Relaxed structures from a DFT study of interstitial H near the interface of amorphous HfO2 on amorphous InGaZn4O7

They can include metastable forms and reference structures, such as a clean host or a free molecule. Learned potentials proposed many of the starting structures, and made any amorphous part.

A periodic cell (Ga11HHf40In11O157Zn44, charge -1), relaxed in r2SCAN:
264
Lattice="11 0 0 0 11 0 0 0 26.5684" pbc="T T T"
O 4.358 8.618 0.17
O 10.934 7.119 0.562
O 2.923 6.488 0.676
In 1.441 2.517 0.827
O 6.75 8.963 0.921
O 9.696 9.497 0.871
Zn 0.143 10.779 1.042
Zn 7.321 7.104 1.116
O 6.154 5.545 1.326
Zn 5.898 1.778 1.409
O 1.276 4.475 1.473
Zn 2.83 8.363 1.48
O 1.823 9.951 1.547
O 5.141 10.972 1.532
In 7.969 10.503 1.592
O 10.84 1.572 2.016
Zn 4.41 6.026 1.972
Zn 3.3 0.058 2.152
Zn 10.149 7.935 2.179
O 7.789 1.432 2.326
O 2.609 1.863 2.453
Zn 5.512 9.135 2.508
O 5.403 3.217 2.579
O 8.887 4.123 2.672
Zn 6.911 4.359 2.695
Ga 9.287 2.358 2.773
O 8.411 7.256 2.78
O 4.22 7.795 2.897
Zn 1.465 5.173 3.214
O 3.446 5.403 3.601
O 0.105 6.504 3.649
O 7.026 9.951 3.579
Zn 0.977 1.836 3.697
In 3.729 3.203 3.721
O 10.243 9.174 3.905
O 3.971 10.593 4.007
In 9.031 5.713 4.114
Zn 5.771 0.228 4.384
O 1.71 3.514 4.43
O 9.951 1.879 4.511
Zn 8.194 8.705 4.467
O 7.079 4.883 4.62
Ga 3.594 7.024 4.622
O 2.177 8.357 4.564
Zn 10.134 10.943 4.711
Ga 0.393 7.957 4.759
O 5.021 2.059 5.026
O 1.254 0.297 5.073
Ga 2.724 10.031 5.16
Zn 6.361 3.359 5.467
O 8.265 7.202 5.663
O 5.031 7.37 5.723
Zn 1.035 4.692 5.893
O 10.034 4.961 5.852
Zn 9.551 3.068 6.1
Zn 6.516 6.146 6.092
O 8.872 10.385 6.08
O 2.373 6.097 6.203
O 5.984 10.831 6.385
Ga 1.175 1.359 6.619
O 0.087 7.945 6.567
O 7.757 2.417 6.718
Zn 4.669 1.308 6.763
Zn 5.308 8.959 6.811
Ga 7.667 0.496 6.916
O 0.459 3.007 6.907
O 5.333 4.489 6.864
O 3.274 9.492 6.877
In 9.454 6.584 7.314
O 2.844 1.128 7.369
Zn 3.711 5.337 7.442
Zn 10.189 9.58 7.353
Zn 1.996 7.689 7.53
O 0.062 0.332 7.674
O 7.608 5.542 7.948
In 6.56 3.673 8.417
O 6.272 8.344 8.4
O 5.214 2.024 8.503
Ga 2.67 10.472 8.463
O 7.684 0.273 8.728
Zn 0.637 3.903 8.695
O 10.687 5.588 8.702
O 3.48 6.904 8.746
O 9.372 8.405 8.722
O 1.434 9.127 8.812
O 2.592 4.169 8.871
Zn 3.305 2.385 9.202
Ga 0.234 0.954 9.412
Zn 5.744 0.534 9.597
In 6.737 6.498 9.592
O 4.187 10.249 9.607
Zn 4.567 8.312 9.664
O 2.04 0.813 9.796
O 10.659 2.624 9.782
In 7.694 9.36 9.813
O 5.344 4.935 10.025
In 10.917 8.971 10.275
O 10.09 10.915 10.348
Zn 8.265 1.373 10.389
O 7.356 3.145 10.389
In 3.28 5.558 10.402
Ga 10.299 5.944 10.441
O 8.452 6.128 10.841
O 6.223 8.05 10.918
O 4.038 2.159 11.04
O 0.557 7.146 11.01
O 6.905 0.022 11.081
Zn 5.556 3.385 11.36
In 3.346 0.031 11.52
O 8.984 8.894 11.483
Zn 8.438 4.29 11.606
O 3.748 7.31 11.579
Zn 10.763 2.649 11.745
O 10.463 4.582 11.689
O 1.563 9.889 11.889
O 2.411 4.702 12.125
Zn 2.04 8.037 12.106
O 9.073 1.621 12.234
Zn 9.459 10.661 12.237
Zn 2.712 2.688 12.432
Zn 8.293 7.409 12.503
Ga 5.188 7.994 12.592
O 4.752 9.798 12.59
Zn 6.42 10.802 12.94
O 0.986 1.902 12.973
Zn 0.631 5.428 13.044
O 5.157 4.011 13.183
O 3.714 0.968 13.433
O 6.561 6.999 13.395
O 8.198 4.109 13.523
Zn 1.072 10.869 13.634
O 1.46 7.111 13.689
O 6.526 1.627 13.768
Ga 8.255 2.275 13.805
Zn 3.49 4.966 13.768
O 9.549 6.692 13.843
O 10.223 9.949 13.851
Zn 6.511 5.078 13.978
Zn 10.788 8.111 14.27
O 7.178 9.579 14.281
O 2.927 3.166 14.441
O 10.968 4.315 14.601
O 4.557 8.128 14.612
Zn 4.097 10.274 14.553
Hf 4.792 2.228 14.693
O 2.25 9.65 14.781
O 9.288 1.436 15.058
Hf 1.062 2.661 15.09
Hf 9.325 5.296 15.32
O 1.12 0.741 15.435
Hf 2.601 7.703 15.362
Hf 8.772 10.306 15.363
O 3.12 5.75 15.47
Hf 6.536 7.825 15.516
O 7.285 5.882 15.614
O 4.796 0.658 15.992
O 5.143 3.767 16.044
O 0.661 7.887 16.091
O 8.49 8.332 16.125
O 8.285 3.767 16.189
O 7.628 0.443 16.618
H 10.84 2.404 16.607
O 10.31 9.994 16.594
O 1.949 3.35 16.839
Hf 1.368 10.252 16.817
O 5.366 6.545 17
O 5.89 9.089 16.987
Hf 8.892 2.082 17.132
O 9.828 6.022 17.124
O 2.946 8.756 17.117
Hf 3.448 4.685 17.177
Hf 6.658 4.668 17.373
Hf 10.144 8.024 17.454
Hf 5.875 0.058 17.664
O 1.889 0.711 18.018
Hf 4.481 7.916 18.17
O 7.332 2.818 18.299
O 10.1 0.996 18.369
Hf 0.864 2.354 18.435
O 10.18 3.569 18.36
O 3 6.261 18.392
O 4.939 4.255 18.528
O 0.461 9.3 18.581
O 7.653 5.826 18.74
O 8.809 8.642 18.946
O 4.695 9.888 18.935
O 7.386 0.187 19.103
O 5.076 1.509 19.196
O 2.293 3.825 19.258
Hf 9.534 5.193 19.265
O 0.234 6.79 19.331
Hf 9.275 10.621 19.595
O 5.611 7.441 19.844
Hf 4.159 3.235 20.102
Hf 1.802 5.67 20.143
Hf 7.17 2.012 20.283
Hf 7.634 7.727 20.318
Hf 1.05 8.795 20.382
O 0.597 2.014 20.498
O 8.537 3.713 20.521
Hf 4.337 10.972 20.541
O 2.364 10.335 20.553
O 2.684 7.57 20.71
O 10.891 4.705 20.834
O 8.925 1.159 20.853
O 8.914 6.442 21.009
O 10.826 10.337 21.036
O 5.856 3.39 21.143
O 3.315 1.67 21.176
O 3.569 5.017 21.225
O 8.303 9.528 21.314
O 6.111 0.539 21.453
Hf 9.983 2.768 21.552
Hf 4.666 7.356 21.682
Hf 1.544 0.752 21.808
O 4.671 9.439 21.878
O 10.926 7.965 22.07
O 6.667 7.999 22.187
O 1.389 5.915 22.359
Hf 10.175 5.895 22.524
O 5.748 5.877 22.66
Hf 6.535 10.062 22.733
O 7.815 2.493 22.752
O 10.809 1.149 22.944
O 1.716 3.237 22.936
Hf 9.862 9.848 22.853
Hf 6.541 4.046 22.989
O 1.579 9.718 22.986
O 10.275 3.913 23.242
Hf 2.937 4.659 23.168
O 3.565 7.282 23.385
Hf 1.533 7.707 23.442
O 8.257 5.463 23.492
O 4.614 3.473 23.648
O 8.254 10.846 23.598
O 2.349 0.983 23.765
O 8.835 8.223 23.779
Hf 7.077 7.071 24.1
O 5.696 0.572 24.249
Hf 0.505 2.469 24.473
O 10.962 6.715 24.501
O 6.014 8.877 24.531
Hf 7.748 1.497 24.668
O 10.746 9.678 24.75
Hf 4.035 1.871 24.852
Zn 9.11 4.122 24.941
O 2.462 5.663 24.887
O 7.157 3.567 25.02
Hf 1.807 10.431 24.976
O 9.53 2.073 25.147
O 5.573 6.114 25.276
O 2.13 8.419 25.27
Hf 3.89 7.169 25.49
O 2.365 2.91 25.56
Hf 9.832 8.091 25.649
O 3.624 0.016 25.772
O 10.964 4.099 25.761
O 8.164 7.009 25.923
O 0.803 0.872 26.051
Hf 5.525 10.178 26.079
Zn 5.87 4.392 26.28
O 7.234 0.4 26.35
O 5.055 2.599 26.39
Hf 1.072 5.647 26.406

A periodic cell (Ga11HHf40In11O157Zn44, net moment 1 μB), relaxed in r2SCAN:
264
Lattice="11 0 0 0 11 0 0 0 26.5684" pbc="T T T"
O 4.388 8.593 0.157
O 10.943 7.1 0.563
O 2.943 6.461 0.681
In 1.458 2.501 0.854
O 6.77 8.952 0.933
O 9.713 9.48 0.883
Zn 7.338 7.093 1.123
Zn 0.148 10.77 1.063
O 6.172 5.535 1.323
Zn 5.897 1.776 1.443
O 1.273 4.463 1.487
Zn 2.858 8.35 1.472
O 1.863 9.952 1.47
O 5.165 10.962 1.53
In 7.987 10.497 1.596
O 10.85 1.558 2.035
Zn 4.429 6.01 1.987
Zn 3.32 0.047 2.159
Zn 10.164 7.916 2.187
O 7.799 1.433 2.309
O 2.62 1.847 2.48
Zn 5.531 9.13 2.521
O 5.396 3.23 2.584
O 8.895 4.119 2.685
Zn 6.919 4.355 2.707
Ga 9.294 2.354 2.781
O 8.42 7.251 2.793
O 4.231 7.792 2.896
Zn 1.472 5.177 3.223
O 3.451 5.407 3.615
O 7.038 9.954 3.591
Zn 0.98 1.834 3.722
In 3.731 3.204 3.741
O 0.113 6.512 3.661
O 10.249 9.178 3.918
O 3.978 10.59 4.021
In 9.041 5.708 4.128
Zn 5.779 0.219 4.411
O 1.714 3.518 4.44
O 9.95 1.881 4.523
Zn 8.201 8.688 4.454
O 7.085 4.888 4.629
Ga 3.6 7.032 4.629
O 2.184 8.366 4.573
Zn 10.129 10.944 4.725
Ga 0.4 7.965 4.776
O 5.032 2.062 5.039
O 1.258 0.299 5.103
Ga 2.731 10.037 5.181
Zn 6.366 3.368 5.483
O 8.274 7.206 5.676
O 5.037 7.386 5.729
Zn 1.047 4.697 5.902
O 10.046 4.968 5.871
Zn 9.559 3.073 6.112
Zn 6.522 6.158 6.096
O 8.884 10.407 6.112
O 2.378 6.107 6.22
O 5.991 10.843 6.415
Ga 1.177 1.358 6.65
O 0.094 7.961 6.587
O 7.764 2.432 6.741
Zn 4.669 1.321 6.775
Zn 5.314 8.967 6.825
Ga 7.676 0.514 6.944
O 0.465 3.01 6.921
O 5.346 4.513 6.877
O 3.272 9.5 6.902
In 9.465 6.593 7.327
O 2.849 1.137 7.4
Zn 10.19 9.591 7.371
Zn 3.72 5.353 7.457
Zn 1.999 7.702 7.55
O 0.079 0.331 7.725
O 7.624 5.559 7.973
In 6.574 3.693 8.425
O 6.279 8.361 8.42
O 5.221 2.05 8.51
Ga 2.673 10.481 8.493
Zn 0.654 3.929 8.694
O 10.709 5.619 8.724
O 7.706 0.294 8.761
O 3.486 6.92 8.763
O 9.38 8.428 8.758
O 2.607 4.186 8.897
O 1.45 9.129 8.862
Zn 3.314 2.399 9.214
Ga 0.252 0.972 9.452
Zn 5.742 0.556 9.59
In 6.747 6.516 9.611
O 4.196 10.265 9.635
Zn 4.572 8.328 9.668
O 2.056 0.828 9.832
O 10.691 2.652 9.796
In 7.695 9.379 9.836
O 5.349 4.963 10.049
In 10.914 8.988 10.302
Zn 8.26 1.406 10.43
O 7.358 3.173 10.404
In 3.288 5.582 10.422
O 10.119 10.949 10.432
Ga 10.303 5.966 10.458
O 8.457 6.137 10.868
O 6.231 8.075 10.938
O 6.88 0.066 11.089
O 4.06 2.175 11.059
O 0.538 7.173 11.074
Zn 5.569 3.418 11.375
In 3.364 0.054 11.549
O 8.982 8.92 11.522
Zn 8.462 4.282 11.63
O 3.75 7.345 11.597
Zn 10.823 2.697 11.745
O 10.478 4.612 11.717
O 1.605 9.917 11.96
Zn 2.046 8.058 12.136
O 9.114 1.769 12.246
O 2.405 4.747 12.157
Zn 9.47 10.711 12.276
Zn 2.745 2.744 12.411
Zn 8.299 7.402 12.514
Ga 5.191 8.021 12.601
O 4.796 9.842 12.641
O 1.028 1.901 12.974
Zn 6.474 10.801 12.959
Zn 0.595 5.5 13.076
O 5.13 4.042 13.2
H 8.163 0.006 13.298
O 6.552 7.023 13.412
O 3.69 0.985 13.478
O 8.2 4.155 13.558
O 1.462 7.16 13.742
Zn 1.106 10.895 13.705
O 6.536 1.694 13.797
Zn 3.482 5.025 13.808
Ga 8.284 2.321 13.868
O 9.561 6.683 13.864
O 10.285 9.969 13.891
Zn 6.499 5.103 13.959
Zn 10.771 8.124 14.296
O 2.922 3.2 14.435
O 7.019 9.554 14.399
O 10.943 4.318 14.639
O 4.491 8.114 14.627
Zn 4.11 10.283 14.6
Hf 4.797 2.235 14.705
O 2.24 9.745 14.921
Hf 1.09 2.7 15.005
O 9.348 1.569 15.172
Hf 9.277 5.281 15.337
Hf 8.726 10.322 15.322
Hf 2.577 7.722 15.434
O 3.042 5.751 15.534
Hf 6.471 7.808 15.549
O 0.973 0.846 15.585
O 7.25 5.88 15.624
O 4.779 0.675 16.022
O 5.059 3.765 16.069
O 0.627 7.971 16.131
O 8.459 8.334 16.078
O 8.205 3.761 16.228
O 7.547 0.457 16.521
O 10.205 10.021 16.617
O 1.808 3.291 16.83
Hf 1.287 10.271 16.86
O 5.353 6.554 17.028
O 5.836 9.08 17.007
O 9.817 6.035 17.127
Hf 8.741 2.058 17.21
Hf 3.361 4.606 17.203
O 2.883 8.741 17.217
Hf 6.594 4.686 17.381
Hf 10.06 8.046 17.437
Hf 5.854 0.047 17.672
O 1.929 0.678 18.08
O 10.249 3.509 18.065
Hf 4.453 7.898 18.223
O 10.15 1.026 18.305
O 7.236 2.825 18.314
O 2.983 6.212 18.388
Hf 0.895 2.285 18.533
O 4.894 4.244 18.538
O 0.296 9.378 18.639
O 7.676 5.773 18.737
O 8.725 8.635 18.91
O 7.49 0.25 18.999
O 4.732 9.858 18.979
O 5.086 1.465 19.217
O 2.322 3.782 19.226
Hf 9.559 5.091 19.192
O 0.301 6.829 19.361
Hf 9.359 10.575 19.565
O 5.63 7.396 19.854
Hf 4.187 3.202 20.122
Hf 1.835 5.647 20.133
Hf 7.202 1.956 20.307
Hf 7.654 7.674 20.319
O 8.642 3.604 20.371
Hf 1.05 8.734 20.369
O 0.623 1.972 20.534
O 2.383 10.281 20.565
Hf 4.345 10.94 20.568
O 10.934 4.644 20.75
O 2.739 7.549 20.669
O 8.973 1.09 20.844
O 8.968 6.375 20.947
O 5.903 3.379 21.125
O 10.87 10.312 21.056
O 3.325 1.637 21.202
O 3.575 4.968 21.222
O 8.351 9.485 21.286
O 6.159 0.489 21.432
Hf 9.995 2.713 21.582
Hf 4.685 7.35 21.693
Hf 1.573 0.68 21.852
O 4.694 9.419 21.911
O 10.951 7.958 22.071
O 6.7 7.97 22.183
O 1.399 5.904 22.338
Hf 10.21 5.871 22.487
O 7.872 2.513 22.681
O 5.755 5.855 22.655
Hf 6.576 10.024 22.738
Hf 9.881 9.841 22.856
O 10.829 1.122 22.954
O 1.736 3.227 22.969
Hf 6.548 4.038 22.987
O 1.625 9.703 23.023
O 10.3 3.914 23.214
Hf 2.956 4.649 23.173
O 3.568 7.245 23.385
O 8.279 5.461 23.459
Hf 1.54 7.689 23.465
O 4.628 3.451 23.642
O 8.277 10.861 23.564
O 2.349 0.968 23.801
O 8.835 8.238 23.789
Hf 7.103 7.052 24.111
O 5.724 0.563 24.234
Hf 0.54 2.441 24.494
O 10.96 6.701 24.489
O 6.047 8.862 24.525
Hf 7.76 1.48 24.668
O 10.768 9.659 24.753
Hf 4.058 1.857 24.865
Zn 9.14 4.113 24.912
O 2.46 5.645 24.888
O 7.181 3.55 24.986
Hf 1.833 10.406 25.027
O 9.544 2.068 25.121
O 5.591 6.087 25.268
O 2.141 8.384 25.292
Hf 3.904 7.136 25.497
O 2.399 2.887 25.596
Hf 9.845 8.079 25.652
O 3.662 0 25.774
O 10.987 4.081 25.75
O 8.18 6.986 25.925
O 0.811 0.864 26.065
Hf 5.556 10.157 26.081
O 7.286 0.359 26.323
Zn 5.904 4.376 26.281
O 5.111 2.575 26.386
Hf 1.084 5.627 26.419

A periodic cell (Ga11HHf40In11O157Zn44, charge -1), relaxed in r2SCAN:
264
Lattice="11 0 0 0 11 0 0 0 26.5684" pbc="T T T"
O 4.392 8.59 0.158
O 10.943 7.099 0.565
O 2.941 6.462 0.686
In 1.447 2.501 0.852
O 6.772 8.946 0.926
O 9.71 9.478 0.877
Zn 7.339 7.084 1.117
Zn 0.143 10.769 1.058
O 6.167 5.53 1.323
Zn 5.894 1.769 1.443
O 1.863 9.951 1.449
O 1.27 4.463 1.484
Zn 2.857 8.349 1.474
O 5.162 10.955 1.53
In 7.984 10.491 1.598
O 10.842 1.556 2.033
Zn 4.427 6.01 1.991
Zn 3.316 0.045 2.154
Zn 10.153 7.913 2.185
O 7.794 1.429 2.306
O 2.608 1.841 2.479
Zn 5.531 9.117 2.511
O 5.387 3.225 2.581
O 8.885 4.119 2.686
Zn 6.909 4.353 2.711
Ga 9.286 2.355 2.781
O 8.412 7.249 2.785
O 4.225 7.791 2.898
Zn 1.464 5.18 3.218
O 3.446 5.404 3.61
O 7.028 9.952 3.585
Zn 0.971 1.831 3.728
In 3.72 3.2 3.738
O 0.104 6.511 3.655
O 10.243 9.179 3.907
O 3.953 10.598 4.021
In 9.024 5.715 4.129
Zn 5.761 0.21 4.406
O 1.701 3.522 4.426
O 9.942 1.881 4.52
Zn 8.198 8.716 4.487
O 7.071 4.888 4.63
Ga 3.583 7.024 4.638
O 2.173 8.369 4.561
Zn 10.123 10.944 4.723
Ga 0.391 7.964 4.768
O 5.015 2.056 5.033
O 1.228 0.291 5.116
Ga 2.713 10.037 5.186
Zn 6.352 3.361 5.479
O 8.267 7.21 5.67
O 5.029 7.38 5.724
Zn 1.032 4.7 5.889
O 10.031 4.973 5.865
Zn 9.541 3.077 6.113
Zn 6.513 6.155 6.112
O 8.863 10.386 6.09
O 2.369 6.108 6.197
O 5.979 10.832 6.401
O 0.085 7.963 6.577
Ga 1.136 1.35 6.67
O 7.748 2.419 6.717
Zn 4.644 1.301 6.765
Zn 5.298 8.958 6.83
Ga 7.664 0.502 6.94
O 0.451 3.019 6.902
O 5.32 4.504 6.864
O 3.262 9.49 6.899
In 9.447 6.602 7.332
O 2.818 1.119 7.383
Zn 10.186 9.597 7.373
Zn 3.702 5.357 7.458
Zn 1.972 7.71 7.551
O 10.998 0.366 7.743
O 7.598 5.565 7.947
In 6.535 3.684 8.414
O 6.263 8.337 8.412
O 5.182 2.03 8.489
Ga 2.669 10.482 8.497
Zn 0.653 3.95 8.673
O 10.696 5.633 8.721
O 3.443 6.931 8.749
O 9.363 8.438 8.742
O 7.702 0.287 8.752
O 1.395 9.169 8.824
O 2.604 4.192 8.879
Zn 3.293 2.399 9.216
Ga 0.226 0.97 9.486
Zn 5.747 0.581 9.611
In 6.758 6.487 9.629
O 4.194 10.26 9.622
Zn 4.568 8.317 9.665
O 2.043 0.823 9.825
O 10.74 2.675 9.786
In 7.668 9.377 9.823
O 5.311 4.98 10.033
O 7.285 3.16 10.343
In 10.897 9.01 10.308
In 3.264 5.594 10.419
Zn 8.245 1.4 10.477
Ga 10.307 5.971 10.469
O 10.091 10.983 10.519
O 8.452 6.05 10.876
O 6.233 8.065 10.925
O 4.055 2.174 11.047
O 0.559 7.194 11.033
O 6.883 0.05 11.098
Zn 5.56 3.438 11.368
In 3.376 0.053 11.543
O 8.976 8.837 11.476
O 3.751 7.361 11.571
Zn 10.89 2.726 11.731
Zn 8.518 4.164 11.662
O 10.548 4.649 11.724
O 1.614 9.922 11.94
O 9.055 2.149 12.133
Zn 2.046 8.065 12.127
O 2.431 4.741 12.161
Zn 9.369 10.565 12.324
Zn 2.766 2.735 12.434
Zn 8.292 7.336 12.5
Ga 5.196 8.035 12.586
O 4.778 9.839 12.639
O 1.036 1.898 12.989
Zn 6.471 10.869 13
Zn 0.636 5.49 13.092
O 5.122 4.048 13.201
H 8.343 0.227 13.402
O 6.537 7.012 13.394
O 3.719 1.008 13.466
O 8.205 4.205 13.639
O 1.491 7.152 13.737
Zn 1.1 10.88 13.689
O 6.548 1.745 13.82
Zn 3.484 5.025 13.825
Ga 8.321 2.33 13.851
O 9.555 6.689 13.869
O 10.345 9.906 13.891
Zn 6.494 5.106 13.974
Zn 10.793 8.09 14.3
O 7.003 9.537 14.386
O 2.911 3.203 14.455
O 4.494 8.106 14.632
Zn 4.119 10.293 14.579
Hf 4.804 2.252 14.712
O 10.969 4.358 14.663
O 2.26 9.745 14.916
Hf 1.065 2.697 15.012
O 9.434 1.696 15.194
Hf 8.725 10.342 15.248
Hf 9.271 5.286 15.331
Hf 2.593 7.729 15.433
O 3.038 5.753 15.549
Hf 6.482 7.844 15.517
O 1.003 0.838 15.579
O 7.246 5.917 15.64
O 4.79 0.678 16.02
O 8.476 8.361 16.047
O 5.064 3.781 16.08
O 0.639 7.984 16.142
O 8.202 3.812 16.298
O 7.57 0.487 16.479
O 10.199 10.059 16.596
O 1.809 3.286 16.841
Hf 1.278 10.268 16.842
O 5.337 6.541 17.048
O 5.853 9.078 17.011
O 9.809 6.06 17.147
Hf 8.755 2.075 17.203
Hf 3.365 4.607 17.208
O 2.887 8.734 17.225
Hf 6.593 4.718 17.389
Hf 10.029 8.08 17.394
Hf 5.877 0.044 17.651
O 1.92 0.664 18.085
O 10.267 3.523 18.084
Hf 4.456 7.896 18.22
O 10.152 1.043 18.317
O 7.236 2.82 18.325
O 2.981 6.203 18.408
Hf 0.906 2.28 18.537
O 4.896 4.24 18.551
O 0.267 9.381 18.638
O 7.675 5.797 18.774
O 8.717 8.631 18.904
O 7.504 0.242 18.978
O 4.748 9.861 18.969
O 5.093 1.461 19.218
O 2.331 3.767 19.245
Hf 9.571 5.103 19.19
O 0.33 6.829 19.41
Hf 9.371 10.571 19.552
O 5.626 7.391 19.858
Hf 4.196 3.191 20.123
Hf 1.852 5.638 20.144
Hf 7.209 1.953 20.285
Hf 7.656 7.651 20.302
O 8.643 3.607 20.379
Hf 1.046 8.716 20.355
O 0.632 1.964 20.543
O 2.39 10.266 20.559
Hf 4.352 10.93 20.56
O 2.744 7.545 20.691
O 8.976 1.083 20.839
O 10.937 4.635 20.756
O 8.985 6.377 20.956
O 5.913 3.363 21.133
O 10.879 10.302 21.055
O 3.333 1.621 21.208
O 3.596 4.968 21.232
O 8.359 9.479 21.286
O 6.172 0.476 21.421
Hf 9.997 2.705 21.576
Hf 4.69 7.342 21.694
Hf 1.58 0.663 21.847
O 4.702 9.411 21.911
O 10.96 7.957 22.08
O 6.709 7.958 22.176
O 1.408 5.896 22.348
Hf 10.226 5.86 22.483
O 7.888 2.504 22.696
O 5.767 5.847 22.663
Hf 6.59 10.013 22.722
Hf 9.883 9.834 22.847
O 10.836 1.11 22.955
O 1.755 3.231 22.979
Hf 6.562 4.027 22.986
O 1.647 9.7 23.03
O 10.313 3.9 23.215
Hf 2.976 4.651 23.179
O 3.578 7.233 23.393
O 8.291 5.45 23.462
Hf 1.551 7.688 23.461
O 4.642 3.446 23.648
O 8.282 10.85 23.569
O 2.346 0.967 23.806
O 8.839 8.229 23.789
Hf 7.109 7.043 24.104
O 5.73 0.561 24.233
Hf 0.551 2.433 24.487
O 10.973 6.695 24.495
O 6.055 8.856 24.521
Hf 7.767 1.473 24.666
O 10.775 9.65 24.748
Hf 4.061 1.85 24.862
Zn 9.149 4.103 24.909
O 2.475 5.632 24.9
O 7.187 3.544 24.992
Hf 1.836 10.399 25.031
O 9.552 2.061 25.124
O 5.597 6.084 25.272
O 2.147 8.376 25.293
Hf 3.909 7.13 25.502
O 2.405 2.876 25.602
Hf 9.85 8.073 25.648
O 10.995 4.073 25.751
O 3.669 10.992 25.769
O 8.186 6.978 25.922
O 0.811 0.859 26.065
Hf 5.563 10.151 26.072
O 7.287 0.353 26.324
Zn 5.905 4.369 26.279
O 5.113 2.568 26.386
Hf 1.085 5.628 26.414
